Relaxed crystal structures

Sr7PbBi2O2 (I4/mmm), no spin, relaxed in r2SCAN:
{"group": "I4/mmm", "cell": {"a": 5.088, "c": 27.787}, "sites": [["Sr", "2a", 0, 0, 0], ["Sr", "4e", 0, 0, 0.1974], ["Sr", "8g", 0, 0.5, 0.0935], ["Pb", "2b", 0, 0, 0.5], ["Bi", "4e", 0, 0, 0.32], ["O", "4e", 0, 0, 0.0943]]}

CuNb3O8 (P21/c), relaxed in r2SCANh:
{"group": "P2_1/c", "cell": {"a": 7.525, "b": 5.037, "c": 15.332, "beta": 107.26}, "sites": [["Cu", "4e", 0.2351, 0.2432, 0.0781], ["Nb", "4e", 0.0167, 0.7425, 0.1651], ["Nb", "4e", 0.25, 0.7471, 0.4241], ["Nb", "4e", 0.492, 0.2362, 0.3323], ["O", "4e", -0.0004, 0.0644, 0.0991], ["O", "4e", 0.0842, 0.5834, 0.7841], ["O", "4e", 0.1468, 0.0686, 0.4508], ["O", "4e", 0.2349, 0.605, 0.1554], ["O", "4e", 0.2797, 0.0798, 0.8451], ["O", "4e", 0.3521, 0.6067, 0.5386], ["O", "4e", 0.418, 0.0698, 0.2195], ["O", "4e", 0.4574, 0.5747, 0.8988]]}

Ba4Sn3O10 (I4/mmm), no spin, relaxed in r2SCAN:
{"group": "I4/mmm", "cell": {"a": 4.143, "c": 29.831}, "sites": [["Ba", "4e", 0, 0, 0.2968], ["Ba", "4e", 0, 0, 0.4313], ["Sn", "2a", 0, 0, 0], ["Sn", "4e", 0, 0, 0.1387], ["O", "4c", 0, 0.5, 0], ["O", "4e", 0, 0, 0.0692], ["O", "4e", 0, 0, 0.2078], ["O", "8g", 0, 0.5, 0.1379]]}
